Relaxed point defects in GeSi2Se6 (Fdd2)

Each is one defect in a periodic cell, named by the atoms that it adds and removes. Nearby atoms may have rearranged, and its site needn't be the most stable one. Unless it was free, the lattice is the bulk crystal's, which may come from another functional.

One Se vacancy (Ge6Se35Si12, charge +2), loosely relaxed in r2SCAN+rVV10:
53
Lattice="11.9977 0 0 5.9989 0 -10.7364 5.9989 11.7332 0" pbc="T T T"
Ge 12.043 11.644 -10.682
Se 18.866 5.394 -10.167
Se 10.873 6.32 -10.124
Se 12.486 2.973 -9.409
Se 17.257 8.926 -9.39
Se 6.411 1.786 -9.261
Se 11.359 9.893 -9.225
Si 19.505 9.18 -9.096
Si 10.282 2.721 -8.857
Ge 8.851 5.932 -8.943
Se 20.016 11.353 -8.555
Se 9.978 0.741 -7.772
Se 15.624 3.058 -7.756
Se 8.362 7.77 -7.518
Se 14.364 8.922 -7.508
Si 13.42 3.494 -7.441
Se 9.325 4.178 -7.408
Ge 12.157 0.028 -7.171
Si 16.603 8.571 -7.226
Se 12.954 5.542 -6.665
Se 17.03 6.414 -6.581
Se 12.957 1.926 -5.694
Se 11.383 8.779 -5.713
Se 17.623 9.967 -5.7
Se 4.491 0.287 -5.574
Si 15.415 2.288 -5.624
Ge 15.012 5.838 -5.458
Si 13.627 9.057 -5.348
Se 14.185 11.147 -4.589
Se 9.65 2.589 -4.167
Se 15.719 3.941 -4.095
Se 14.472 7.524 -3.862
Se 8.362 8.736 -3.88
Ge 6.069 0.024 -3.733
Si 10.622 8.552 -3.562
Se 7.232 5.371 -3.437
Si 7.914 3.295 -2.865
Se 11.207 6.467 -2.801
Se 6.244 1.883 -2.252
Se 12.765 3.065 -2.23
Se 17.356 8.719 -2.169
Si 10.64 2.373 -2.122
Se 11.372 10.144 -2.115
Ge 9.039 6.01 -2.01
Si 7.573 9.038 -1.735
Se 10.171 0.308 -1.39
Se 8.113 11.12 -0.978
Se 9.171 3.775 -0.864
Se 14.276 8.853 -0.487
Se 3.573 2.832 -0.287
Se 8.38 7.458 -0.269
Si 4.495 8.465 -0.058
Si 13.36 3.247 0.001

One Se vacancy (Ge6Se35Si12, charge -2), relaxed in r2SCAN+rVV10:
53
Lattice="11.9977 0 0 5.9989 0 -10.7364 5.9989 11.7332 0" pbc="T T T"
Se 10.815 6.188 -10.465
Ge 6.474 0.695 -10.029
Se 18.873 4.929 -9.879
Se 12.751 2.759 -9.454
Se 17.287 8.813 -9.385
Si 10.495 2.536 -9.076
Ge 8.968 5.677 -9.059
Se 11.054 9.764 -9.13
Si 19.56 8.925 -9.032
Se 10.01 0.439 -8.366
Se 20.138 11.005 -8.286
Se 15.778 2.9 -7.678
Se 14.204 8.826 -7.68
Se 9.769 4.03 -7.516
Se 8.32 7.386 -7.515
Si 13.518 3.135 -7.332
Si 16.452 8.522 -7.286
Ge 18.064 11.627 -7.256
Se 12.978 5.262 -6.671
Se 16.953 6.386 -6.669
Se 6.766 2.95 -5.89
Se 12.678 1.691 -5.779
Se 11.181 8.865 -5.835
Se 17.333 9.931 -5.723
Si 4.532 2.668 -5.523
Ge 14.964 5.862 -5.5
Si 13.431 9.117 -5.542
Se 13.998 11.218 -4.858
Se 4.003 0.589 -4.766
Se 9.763 2.835 -4.014
Se 15.634 4.129 -4.012
Se 14.363 7.647 -4.046
Se 8.236 9.039 -3.906
Si 7.553 3.276 -3.743
Si 10.47 8.647 -3.654
Ge 6.033 0.069 -3.647
Se 7.05 5.441 -3.225
Se 10.966 6.529 -2.985
Se 12.716 3.271 -2.408
Se 6.631 1.86 -2.2
Se 17.231 8.889 -2.151
Se 11.49 10.038 -2.164
Ge 8.942 5.999 -1.867
Si 10.581 2.725 -1.834
Si 7.434 9.337 -1.725
Se 8.048 11.361 -1.019
Se 10.353 0.86 -0.612
Se 3.691 2.825 -0.452
Se 9.499 4.204 -0.443
Se 14.171 8.569 -0.447
Se 8.309 7.699 -0.349
Si 13.366 2.906 -0.203
Si 4.441 8.454 -0.013

One Se vacancy (Ge6Se35Si12, charge -1, atomic moments summing to 0.6 μB), loosely relaxed in r2SCAN+rVV10:
53
Lattice="11.9977 0 0 5.9989 0 -10.7364 5.9989 11.7332 0" pbc="T T T"
Ge 6.26 0.465 -10.348
Se 10.898 6.311 -10.26
Se 18.851 5.019 -9.89
Se 12.725 2.821 -9.457
Se 17.283 8.751 -9.386
Se 11.341 9.926 -9.227
Si 10.484 2.568 -9.05
Ge 8.955 5.739 -9.003
Si 19.529 8.984 -9.009
Se 10.017 0.45 -8.384
Se 20.049 11.088 -8.288
Se 15.764 2.89 -7.686
Se 14.241 8.816 -7.642
Se 9.707 4.038 -7.494
Se 8.359 7.489 -7.488
Si 13.514 3.168 -7.335
Si 16.477 8.497 -7.262
Ge 18.02 11.669 -7.197
Se 13.006 5.298 -6.674
Se 16.994 6.386 -6.584
Se 6.741 2.947 -5.9
Se 12.665 1.735 -5.764
Se 11.23 8.851 -5.82
Se 17.342 9.932 -5.71
Si 4.511 2.647 -5.527
Ge 14.976 5.866 -5.464
Si 13.476 9.113 -5.501
Se 3.994 0.565 -4.77
Se 14.011 11.226 -4.834
Se 9.75 2.898 -4.061
Se 15.608 4.094 -4.008
Se 14.374 7.638 -3.992
Se 8.276 8.954 -3.951
Si 7.525 3.275 -3.758
Si 10.511 8.603 -3.651
Ge 6.025 0.059 -3.65
Se 7.047 5.433 -3.194
Se 11.019 6.497 -2.946
Se 12.689 3.117 -2.327
Se 6.605 1.865 -2.211
Se 17.267 8.852 -2.184
Se 11.479 10.029 -2.157
Si 10.496 2.674 -1.888
Ge 8.968 5.964 -1.877
Si 7.482 9.247 -1.787
Se 8.062 11.296 -1.075
Se 10.156 0.693 -0.877
Se 3.623 2.842 -0.413
Se 9.502 4.159 -0.449
Se 8.327 7.662 -0.352
Se 14.254 8.704 -0.408
Si 13.325 2.953 -0.107
Si 4.525 8.541 -0.025

One Si vacancy (Ge6Se36Si11, charge -4), loosely relaxed in r2SCAN+rVV10:
53
Lattice="11.9977 0 0 5.9989 0 -10.7364 5.9989 11.7332 0" pbc="T T T"
Se 10.548 6.152 -10.666
Ge 6.066 0.044 -10.447
Se 18.612 5.286 -9.863
Se 17.299 8.96 -9.411
Se 11.361 9.702 -9.389
Se 12.665 2.833 -9.255
Ge 8.674 5.714 -9.142
Si 19.574 9.117 -9.091
Si 10.359 2.689 -9.03
Se 6.727 1.268 -8.683
Se 20.056 11.208 -8.325
Se 9.896 0.603 -8.118
Se 8.595 7.7 -7.678
Se 15.702 2.95 -7.625
Se 14.266 8.919 -7.609
Se 9.714 4.285 -7.485
Si 16.517 8.54 -7.316
Ge 12.007 0.036 -7.184
Si 13.454 3.168 -7.17
Se 16.854 6.301 -7.022
Se 12.916 5.289 -6.471
Se 6.779 3.022 -5.895
Se 11.334 8.854 -5.768
Se 17.445 9.889 -5.73
Se 12.725 1.687 -5.578
Si 4.564 2.679 -5.532
Ge 15.025 5.834 -5.513
Si 13.58 9.133 -5.441
Se 4.09 0.525 -4.93
Se 14.107 11.196 -4.627
Se 9.726 2.807 -4.008
Se 15.7 4.128 -3.982
Se 14.493 7.623 -4
Se 8.319 8.875 -3.996
Si 7.538 3.263 -3.743
Ge 6.026 0.081 -3.63
Si 10.547 8.556 -3.627
Se 7.113 5.431 -3.149
Se 11.089 6.451 -2.954
Se 12.791 2.987 -2.285
Se 17.309 8.754 -2.321
Se 6.406 1.956 -2.228
Se 11.361 10.079 -2.13
Si 10.725 2.633 -1.894
Ge 9.055 5.871 -1.834
Si 7.506 9.161 -1.834
Se 7.988 11.243 -1.113
Se 10.09 0.626 -0.961
Se 14.211 8.96 -0.552
Se 9.53 4.047 -0.453
Se 8.41 7.642 -0.372
Se 3.584 2.877 -0.284
Si 4.408 8.383 -0.221

One Si vacancy (Ge6Se36Si11, charge -3, atomic moments summing to 0.6 μB), loosely relaxed in r2SCAN+rVV10:
53
Lattice="11.9977 0 0 5.9989 0 -10.7364 5.9989 11.7332 0" pbc="T T T"
Ge 6.13 0.072 -10.654
Se 9.215 2.809 -10.731
Se 10.637 6.268 -10.442
Se 18.642 5.493 -9.729
Se 17.259 9.039 -9.472
Se 11.488 9.832 -9.392
Se 12.545 2.845 -9.284
Se 6.898 1.685 -9.205
Si 19.53 9.199 -9.145
Ge 8.719 5.885 -8.969
Si 10.292 2.705 -8.805
Se 19.934 11.333 -8.475
Se 9.864 0.637 -7.885
Se 15.726 2.849 -7.681
Se 8.603 7.912 -7.635
Se 14.311 8.871 -7.569
Si 16.572 8.488 -7.377
Se 9.697 4.374 -7.334
Si 13.479 3.16 -7.221
Se 16.959 6.236 -7.208
Ge 12.019 0.021 -7.111
Se 13.011 5.285 -6.574
Se 6.777 2.808 -5.875
Se 11.375 8.762 -5.752
Se 17.52 9.801 -5.762
Se 12.763 1.721 -5.579
Ge 15.129 5.84 -5.603
Si 4.538 2.583 -5.549
Si 13.616 9.058 -5.391
Se 4.023 0.473 -4.837
Se 14.088 11.139 -4.581
Se 15.718 4.093 -4.054
Se 9.694 2.806 -4.007
Se 14.547 7.544 -3.99
Se 8.323 8.801 -4.028
Si 7.489 3.184 -3.717
Si 10.544 8.468 -3.628
Ge 11.994 11.73 -3.594
Se 7.016 5.351 -3.147
Se 11.032 6.358 -2.954
Se 12.75 3.076 -2.276
Se 17.307 8.758 -2.308
Se 6.453 1.841 -2.161
Se 11.352 9.973 -2.112
Si 10.684 2.67 -1.897
Si 7.523 9.112 -1.883
Ge 8.974 5.824 -1.849
Se 8.016 11.23 -1.282
Se 10.091 0.621 -1.025
Se 14.279 9.027 -0.57
Se 9.455 4.021 -0.433
Se 8.369 7.603 -0.385
Si 4.468 8.475 -0.18

One Ge vacancy (Ge5Se36Si12, charge -4), relaxed in r2SCAN+rVV10:
53
Lattice="11.9977 0 0 5.9989 0 -10.7364 5.9989 11.7332 0" pbc="T T T"
Si 10.601 8.663 -10.668
Si 19.405 3.069 -10.65
Se 19.011 5.328 -10.218
Se 10.981 6.409 -10.213
Se 12.644 2.749 -9.382
Se 17.35 8.978 -9.396
Se 11.132 10.015 -9.069
Se 6.902 1.707 -9.044
Si 10.362 2.648 -9.015
Ge 8.999 5.872 -9.048
Si 19.632 9.094 -9.017
Se 9.804 0.612 -8.198
Se 20.168 11.138 -8.201
Se 15.745 2.875 -7.717
Se 14.253 8.866 -7.723
Se 9.683 4.203 -7.482
Se 8.317 7.542 -7.486
Ge 11.99 -0.001 -7.284
Si 13.492 3.145 -7.296
Si 16.505 8.58 -7.313
Se 16.976 6.4 -6.768
Se 13.004 5.321 -6.746
Se 6.757 2.943 -5.876
Se 11.243 8.776 -5.905
Se 12.67 1.74 -5.708
Se 17.342 9.974 -5.726
Si 4.523 2.62 -5.572
Ge 14.999 5.861 -5.565
Si 13.474 9.111 -5.583
Se 3.997 0.512 -4.872
Se 13.986 11.225 -4.895
Se 15.558 4.08 -4.078
Se 14.454 7.656 -4.098
Se 8.286 8.86 -4.008
Se 9.699 2.86 -3.943
Si 7.486 3.232 -3.704
Si 10.495 8.489 -3.744
Ge 11.992 11.721 -3.684
Se 7.005 5.366 -3.072
Se 10.965 6.351 -3.12
Se 11.56 9.87 -2.266
Se 6.43 1.82 -2.25
Se 12.589 2.849 -2.073
Se 17.39 8.825 -2.104
Ge 8.995 5.887 -1.833
Si 7.625 9.333 -1.758
Si 10.349 2.411 -1.687
Se 8.186 11.205 -0.944
Se 9.76 0.583 -0.792
Se 3.677 2.976 -0.414
Se 9.537 4.154 -0.361
Se 8.478 7.651 -0.384
Se 14.324 8.746 -0.411

One Ge vacancy (Ge5Se36Si12, charge -3, atomic moments summing to 0.6 μB), relaxed in r2SCAN+rVV10:
53
Lattice="11.9977 0 0 5.9989 0 -10.7364 5.9989 11.7332 0" pbc="T T T"
Si 19.471 3.11 -10.625
Se 19.101 5.387 -10.328
Se 11.08 6.645 -10.012
Se 17.287 8.965 -9.453
Se 12.66 2.823 -9.355
Se 11.182 10.397 -9.442
Ge 9.018 5.963 -9.051
Si 19.544 9.152 -9.059
Se 6.91 1.812 -8.993
Si 10.392 2.711 -8.986
Se 9.81 0.662 -8.182
Se 20.048 11.213 -8.246
Se 15.764 2.85 -7.66
Se 14.24 8.85 -7.744
Se 9.693 4.291 -7.485
Se 8.272 7.637 -7.521
Si 16.484 8.576 -7.351
Si 13.515 3.155 -7.262
Ge 11.941 0.041 -7.231
Se 16.99 6.413 -6.773
Se 13.033 5.321 -6.715
Se 11.242 8.716 -6.005
Se 6.762 2.842 -5.76
Se 12.658 1.753 -5.67
Se 17.282 9.985 -5.748
Si 13.459 9.077 -5.602
Si 4.51 2.585 -5.503
Ge 15.027 5.869 -5.546
Se 13.92 11.211 -4.946
Se 3.916 0.515 -4.744
Se 14.433 7.652 -4.092
Se 8.244 8.788 -4.086
Se 15.565 4.093 -4.05
Si 10.447 8.389 -3.868
Se 9.697 2.705 -3.8
Ge 11.952 11.638 -3.67
Si 7.467 3.099 -3.573
Se 10.899 6.236 -3.253
Se 6.96 5.22 -2.922
Se 11.568 9.69 -2.373
Se 17.382 8.803 -2.2
Se 6.48 1.63 -2.119
Se 12.651 2.749 -2.038
Ge 9.007 5.819 -1.837
Si 7.637 9.304 -1.846
Si 10.441 2.418 -1.583
Se 8.229 11.186 -1.066
Se 9.78 0.549 -0.626
Se 14.287 8.82 -0.451
Se 3.734 3.017 -0.394
Se 8.5 7.643 -0.45
Se 9.646 4.159 -0.283
Si 4.574 8.768 -0.051

One interstitial Se atom (Ge6Se37Si12, charge -2), loosely relaxed in r2SCAN+rVV10:
55
Lattice="11.9977 0 0 5.9989 0 -10.7364 5.9989 11.7332 0" pbc="T T T"
Se 10.84 6.204 -10.573
Se 18.863 5.239 -10.085
Se 19.688 11.6 -9.525
Se 6.363 1.679 -9.364
Se 12.61 3.161 -9.374
Se 11.177 9.85 -9.354
Se 17.266 8.744 -9.305
Ge 8.988 5.821 -9.144
Si 10.418 2.613 -8.97
Si 19.468 9.341 -8.84
Se 10.092 0.554 -8.103
Se 8.692 7.654 -7.726
Se 13.974 8.629 -7.657
Ge 12.434 0.23 -7.556
Se 15.638 3.049 -7.553
Se 9.5 4.121 -7.549
Si 16.229 8.52 -7.274
Si 13.408 3.411 -7.215
Se 16.822 6.396 -6.642
Se 19.226 10.038 -6.543
Se 12.875 5.433 -6.383
Se 12.645 1.844 -5.8
Se 6.593 2.943 -5.803
Se 11.378 8.941 -5.585
Se 16.274 9.864 -5.488
Si 16.347 2.72 -5.385
Si 13.839 9.243 -5.416
Ge 14.937 5.974 -5.281
Se 13.815 11.408 -4.722
Se 3.756 0.663 -4.612
Se 9.69 2.945 -4.119
Se 15.596 4.207 -3.833
Se 8.346 8.696 -3.817
Si 7.448 3.25 -3.693
Se 14.201 7.609 -3.75
Ge 5.813 0.098 -3.539
Si 10.614 8.579 -3.514
Se 7.08 5.414 -3.122
Se 11.14 6.473 -2.742
Se 12.714 2.907 -2.265
Se 17.299 8.77 -2.258
Se 6.552 1.894 -2.104
Si 10.475 2.562 -2.001
Se 11.3 10.12 -1.957
Ge 9.041 5.841 -1.815
Si 7.516 8.972 -1.719
Se 10.1 0.364 -1.569
Se 8.041 11.061 -0.974
Se 3.602 2.774 -0.388
Se 9.531 3.939 -0.438
Se 14.127 8.715 -0.434
Se 8.302 7.443 -0.207
Si 16.333 8.41 -0.204
Si 13.365 3.144 -0.071
Ge 17.902 11.577 -0.081

One interstitial Se atom (Ge6Se37Si12, charge -1, atomic moments summing to 0.6 μB), loosely relaxed in r2SCAN+rVV10:
55
Lattice="11.9977 0 0 5.9989 0 -10.7364 5.9989 11.7332 0" pbc="T T T"
Se 10.877 6.282 -10.331
Se 18.856 5.248 -10.133
Se 12.631 3.173 -9.457
Se 19.873 11.593 -9.359
Se 6.497 1.671 -9.344
Se 11.226 9.879 -9.311
Se 17.176 8.955 -9.225
Ge 8.915 5.853 -9.084
Si 10.427 2.686 -9.022
Si 19.427 9.324 -8.902
Se 10.113 0.592 -8.23
Ge 12.411 0.329 -7.566
Se 15.708 3.103 -7.617
Se 8.409 7.637 -7.63
Se 14.072 8.777 -7.593
Se 9.482 4.128 -7.544
Si 13.471 3.473 -7.327
Si 16.305 8.657 -7.112
Se 12.959 5.529 -6.575
Se 16.931 6.524 -6.541
Se 19.142 10.187 -6.389
Se 12.644 1.982 -5.866
Se 6.616 2.875 -5.794
Se 11.134 8.848 -5.69
Si 16.355 2.708 -5.435
Ge 14.965 5.974 -5.361
Si 13.398 9.096 -5.43
Se 16.637 10.103 -5.407
Se 13.953 11.182 -4.763
Se 3.754 0.678 -4.613
Se 9.688 2.865 -4.113
Se 15.559 4.202 -3.905
Se 14.222 7.645 -3.852
Se 8.226 8.589 -3.816
Si 7.448 3.154 -3.671
Ge 5.868 0.015 -3.635
Si 10.485 8.488 -3.526
Se 7.018 5.295 -3.039
Se 11.055 6.383 -2.832
Se 12.739 2.865 -2.28
Se 17.243 8.717 -2.197
Se 6.599 1.741 -2.115
Se 11.299 10.015 -2.056
Si 10.504 2.52 -2.002
Ge 8.998 5.763 -1.8
Si 7.467 8.922 -1.697
Se 10.113 0.343 -1.504
Se 8.048 11.012 -0.999
Se 3.642 2.863 -0.443
Se 9.577 3.893 -0.429
Se 14.114 8.715 -0.398
Se 8.316 7.405 -0.207
Si 13.404 3.157 -0.1
Si 16.336 8.435 -0.116
Ge 17.949 11.599 -0.059

One interstitial Si atom (Ge6Se36Si13, charge +4), relaxed in r2SCAN+rVV10:
55
Lattice="11.9977 0 0 5.9989 0 -10.7364 5.9989 11.7332 0" pbc="T T T"
Si 19.426 3.278 -10.682
Se 19.077 5.473 -10.277
Se 11.309 6.408 -10.211
Ge 9.339 5.361 -9.514
Se 17.239 8.807 -9.482
Se 12.786 2.788 -9.369
Se 6.615 1.754 -9.25
Si 19.439 9.02 -9.185
Se 11.326 9.915 -9.134
Si 10.572 2.518 -8.928
Se 10.113 0.361 -8.404
Se 20.188 11.082 -8.225
Se 14.264 8.833 -7.787
Se 8.422 7.584 -7.659
Se 15.715 2.875 -7.505
Se 9.622 4.056 -7.538
Si 9.809 9.408 -7.514
Si 16.481 8.464 -7.313
Si 13.492 3.218 -7.229
Ge 17.96 11.681 -6.981
Se 16.942 6.344 -6.691
Se 12.935 5.341 -6.625
Se 11.207 8.504 -5.83
Se 12.579 1.782 -5.654
Se 6.603 2.98 -5.73
Si 13.52 9.25 -5.691
Se 17.365 9.818 -5.68
Ge 14.929 5.948 -5.478
Se 13.569 11.472 -5.397
Si 16.363 2.739 -5.309
Se 3.791 0.713 -4.402
Se 14.286 7.83 -4.103
Se 9.715 3.046 -4.04
Se 8.247 8.92 -3.954
Se 15.481 4.29 -3.873
Ge 5.954 0.116 -3.658
Si 7.461 3.275 -3.632
Si 10.437 8.54 -3.547
Se 6.936 5.375 -2.94
Se 10.999 6.452 -2.907
Se 11.621 9.954 -2.255
Se 6.78 1.714 -2.087
Se 12.7 2.565 -2.072
Se 17.277 8.988 -2.147
Si 10.308 2.638 -1.89
Ge 8.957 5.846 -1.819
Si 7.517 9.066 -1.784
Se 9.936 0.493 -1.162
Se 8.138 10.954 -0.659
Ge 12.227 0.58 -0.573
Se 14.31 8.758 -0.524
Se 3.742 3.141 -0.298
Se 9.694 4.144 -0.313
Se 8.372 7.575 -0.298
Si 4.529 8.473 -0.053

One interstitial Si atom (Ge6Se36Si13, charge +3, atomic moments summing to 0.6 μB), loosely relaxed in r2SCAN+rVV10:
55
Lattice="11.9977 0 0 5.9989 0 -10.7364 5.9989 11.7332 0" pbc="T T T"
Si 19.56 3.369 -10.666
Si 10.532 8.549 -10.699
Se 19.072 5.533 -10.226
Se 11.16 6.445 -10.093
Se 17.179 8.771 -9.561
Se 6.673 1.807 -9.283
Se 12.708 2.857 -9.335
Si 19.365 9.144 -9.258
Ge 9.135 5.884 -9.051
Se 11.249 10.052 -9.087
Si 10.47 2.645 -8.995
Se 19.914 11.265 -8.519
Se 9.911 0.548 -8.269
Se 14.231 8.831 -7.769
Se 15.702 2.838 -7.55
Se 8.339 7.791 -7.593
Se 9.542 4.133 -7.508
Si 16.456 8.45 -7.386
Si 9.783 9.749 -7.301
Si 13.476 3.168 -7.195
Ge 11.91 0.001 -7.126
Se 16.915 6.303 -6.812
Se 12.951 5.281 -6.54
Se 6.661 2.877 -5.763
Se 11.287 8.307 -5.821
Se 17.459 9.803 -5.838
Se 12.623 1.697 -5.642
Si 13.521 9.112 -5.631
Ge 14.989 5.875 -5.473
Si 4.421 2.641 -5.383
Se 13.652 11.334 -5.298
Se 3.857 0.576 -4.56
Se 14.446 7.749 -4.07
Se 9.733 2.992 -4.038
Se 15.599 4.19 -3.913
Se 8.269 8.819 -3.947
Ge 5.976 0.025 -3.655
Si 7.478 3.203 -3.649
Si 10.48 8.428 -3.598
Se 6.949 5.315 -2.98
Se 11.006 6.357 -2.866
Se 11.585 9.871 -2.256
Se 6.76 1.663 -2.103
Se 12.741 2.685 -2.069
Se 17.31 8.983 -2.076
Si 10.353 2.625 -1.888
Ge 8.947 5.792 -1.81
Si 7.556 9.043 -1.763
Se 10.088 0.454 -1.213
Se 8.236 10.951 -0.722
Ge 12.36 0.637 -0.606
Se 14.325 8.774 -0.537
Se 3.76 3.009 -0.412
Se 9.623 4.07 -0.312
Se 8.34 7.505 -0.284

One interstitial Ge atom (Ge7Se36Si12, charge +4), relaxed in r2SCAN+rVV10:
55
Lattice="11.9977 0 0 5.9989 0 -10.7364 5.9989 11.7332 0" pbc="T T T"
Si 10.62 8.704 -10.69
Se 19.001 5.42 -10.147
Se 11.161 6.536 -9.784
Se 17.367 8.824 -9.469
Se 12.727 3.06 -9.426
Se 6.729 1.848 -9.245
Se 11.371 10.175 -9.166
Si 10.484 2.685 -9.056
Si 19.591 9.111 -8.962
Ge 8.865 5.802 -8.767
Se 10.016 0.525 -8.504
Se 20.075 11.188 -8.195
Ge 12.343 7.105 -7.658
Se 14.224 8.862 -7.714
Se 15.73 2.928 -7.569
Se 9.627 4.049 -7.395
Se 8.337 7.624 -7.36
Si 16.595 8.428 -7.383
Si 13.493 3.081 -7.306
Ge 17.956 11.706 -7.26
Se 16.837 6.231 -6.933
Se 12.905 5.2 -6.216
Se 11.276 8.749 -6.038
Se 17.177 9.934 -5.794
Se 12.521 1.759 -5.74
Se 6.665 2.95 -5.674
Si 13.532 9.231 -5.482
Si 4.428 2.639 -5.387
Ge 15.127 5.968 -5.341
Se 13.741 11.447 -5.264
Se 3.815 0.59 -4.6
Se 8.24 8.882 -4.061
Se 14.476 7.798 -3.983
Se 9.664 2.902 -3.925
Se 15.496 4.152 -3.908
Si 10.411 8.319 -3.773
Ge 5.927 0.024 -3.7
Si 7.433 3.157 -3.505
Se 10.879 6.206 -3.217
Se 6.879 5.226 -2.705
Se 11.71 9.69 -2.507
Se 12.74 2.901 -2.211
Se 6.637 1.572 -2.05
Se 17.374 8.695 -2.09
Si 10.503 2.634 -1.806
Ge 8.984 5.796 -1.788
Si 7.615 9.128 -1.843
Se 10.015 0.543 -1.061
Se 8.097 11.22 -1.118
Se 3.779 3.18 -0.431
Se 8.65 7.701 -0.405
Se 9.776 4.168 -0.258
Se 14.394 8.736 -0.342
Si 13.512 3.283 -0.096
Ge 0.091 0.117 -0.009

One interstitial Ge atom (Ge7Se36Si12, charge +2), loosely relaxed in r2SCAN+rVV10:
55
Lattice="11.9977 0 0 5.9989 0 -10.7364 5.9989 11.7332 0" pbc="T T T"
Se 19.003 5.315 -10.104
Se 11.077 6.355 -10.019
Se 12.767 2.865 -9.42
Se 11.674 9.851 -9.428
Se 17.387 8.876 -9.295
Se 6.739 1.668 -9.234
Si 10.523 2.59 -9.061
Ge 9.03 5.768 -8.947
Si 19.621 8.962 -8.894
Se 10.111 0.441 -8.409
Se 20.141 11.108 -8.149
Se 14.342 8.747 -7.696
Se 15.741 2.866 -7.57
Se 9.656 3.998 -7.488
Se 8.35 7.442 -7.382
Si 13.484 3.235 -7.285
Si 16.572 8.535 -7.178
Ge 12.001 0.017 -7.045
Ge 10.616 11.253 -6.931
Se 13.033 5.391 -6.713
Se 17.071 6.448 -6.428
Se 11.164 8.758 -6.01
Se 12.603 1.852 -5.677
Se 6.652 2.951 -5.725
Si 13.461 9.138 -5.64
Se 17.274 10.028 -5.588
Si 16.41 2.769 -5.386
Ge 14.968 5.954 -5.446
Se 13.615 11.401 -5.337
Se 3.846 0.613 -4.595
Se 8.218 8.887 -4.151
Se 14.194 7.737 -4.019
Se 9.678 2.867 -3.945
Se 15.488 4.207 -3.894
Si 10.42 8.476 -3.785
Si 7.458 3.207 -3.578
Ge 11.992 11.718 -3.611
Se 10.879 6.313 -3.314
Se 6.89 5.297 -2.885
Se 17.235 8.654 -2.271
Se 11.537 9.81 -2.296
Se 12.67 2.888 -2.161
Se 6.619 1.668 -2.084
Si 7.467 9.111 -1.987
Ge 8.979 5.883 -1.912
Si 10.432 2.651 -1.782
Se 7.877 11.287 -1.479
Se 9.896 0.59 -0.952
Se 8.541 7.75 -0.51
Se 3.727 2.913 -0.448
Se 9.645 4.232 -0.338
Se 14.336 8.813 -0.319
Ge 12.025 0.035 -0.078
Si 4.57 8.411 -0.099
Si 13.492 3.198 -0.039

One interstitial Ge atom (Ge7Se36Si12, charge +1, atomic moments summing to 0.6 μB), loosely relaxed in r2SCAN+rVV10:
55
Lattice="11.9977 0 0 5.9989 0 -10.7364 5.9989 11.7332 0" pbc="T T T"
Se 19.026 5.396 -10.19
Se 11.105 6.359 -10.068
Se 11.8 9.858 -9.499
Se 6.573 1.781 -9.333
Se 12.641 2.654 -9.322
Se 17.511 9.035 -9.206
Si 10.363 2.541 -8.998
Ge 9.047 5.806 -8.993
Si 19.774 9.041 -8.812
Se 9.662 0.58 -8.144
Se 20.394 11.051 -7.935
Se 15.672 2.854 -7.567
Se 14.387 8.733 -7.643
Se 9.628 4.087 -7.495
Se 8.406 7.411 -7.373
Si 13.401 3.135 -7.206
Ge 11.834 0.036 -7.137
Si 16.631 8.566 -7.124
Ge 10.745 11.189 -7.045
Se 13.038 5.346 -6.75
Se 17.082 6.424 -6.484
Se 11.266 8.773 -5.988
Se 6.637 2.899 -5.762
Se 12.576 1.784 -5.589
Si 13.559 9.114 -5.56
Ge 14.981 5.903 -5.486
Se 17.22 10.051 -5.522
Si 16.4 2.707 -5.413
Se 13.879 11.303 -5.001
Se 3.899 0.55 -4.637
Se 8.232 8.907 -4.194
Se 9.643 2.892 -3.996
Se 14.234 7.629 -3.987
Se 15.509 4.168 -3.921
Si 10.431 8.486 -3.795
Si 7.42 3.211 -3.62
Ge 12.013 11.685 -3.577
Se 10.855 6.301 -3.367
Se 6.863 5.323 -2.963
Se 17.269 8.666 -2.3
Se 12.629 2.965 -2.232
Se 11.469 9.804 -2.232
Se 6.588 1.705 -2.087
Ge 8.951 5.888 -1.962
Si 7.494 9.15 -2.028
Si 10.399 2.663 -1.837
Se 7.889 11.339 -1.541
Se 9.885 0.571 -1.06
Se 8.571 7.77 -0.557
Se 3.684 2.914 -0.43
Se 9.551 4.208 -0.385
Se 14.392 8.835 -0.278
Ge 12.016 0.064 -0.152
Si 13.449 3.26 -0.108
Si 4.624 8.43 -0.123

Se in place of one Si atom (Ge6Se37Si11, charge +2), loosely relaxed in r2SCAN+rVV10:
54
Lattice="11.9977 0 0 5.9989 0 -10.7364 5.9989 11.7332 0" pbc="T T T"
Si 10.767 8.443 -10.695
Se 11.384 6.464 -9.809
Se 6.447 1.823 -9.466
Si 10.659 2.462 -9.435
Se 12.843 3.044 -9.447
Se 17.3 8.739 -9.271
Se 11.29 10.092 -9.246
Ge 9.195 5.922 -9.105
Si 19.49 8.96 -8.737
Se 10.117 0.413 -8.625
Se 9.22 3.76 -8.164
Se 20.074 11.087 -8.237
Se 14.231 8.911 -7.561
Se 15.679 2.929 -7.497
Se 8.375 7.356 -7.38
Si 13.438 3.288 -7.236
Ge 17.982 11.717 -7.22
Si 16.447 8.547 -7.145
Se 12.923 5.39 -6.536
Se 16.94 6.442 -6.448
Se 12.44 1.832 -5.798
Se 11.222 8.858 -5.796
Se 6.599 2.946 -5.655
Se 17.31 10.056 -5.659
Si 13.447 9.185 -5.422
Si 16.353 2.712 -5.32
Ge 14.908 5.957 -5.342
Se 13.877 11.326 -4.744
Se 3.814 0.65 -4.493
Se 9.544 2.943 -3.991
Se 8.238 8.822 -4.005
Se 14.323 7.743 -3.884
Se 15.506 4.222 -3.837
Si 10.474 8.5 -3.666
Si 7.343 3.308 -3.53
Ge 11.87 11.721 -3.524
Se 10.94 6.351 -3.071
Se 6.881 5.358 -2.723
Se 12.7 2.792 -2.45
Se 17.303 8.749 -2.137
Se 11.345 9.911 -2.077
Se 6.55 1.734 -1.94
Si 10.451 2.619 -1.916
Ge 9.019 5.84 -1.762
Si 7.567 9.061 -1.841
Se 9.995 0.428 -1.458
Se 8.029 11.158 -1.082
Se 4.074 2.431 -0.955
Se 13.601 3.19 -0.289
Se 9.799 4.101 -0.314
Se 13.736 6.256 -0.266
Se 8.508 7.657 -0.306
Se 14.351 8.556 -0.224
Ge 17.924 11.702 -0.154
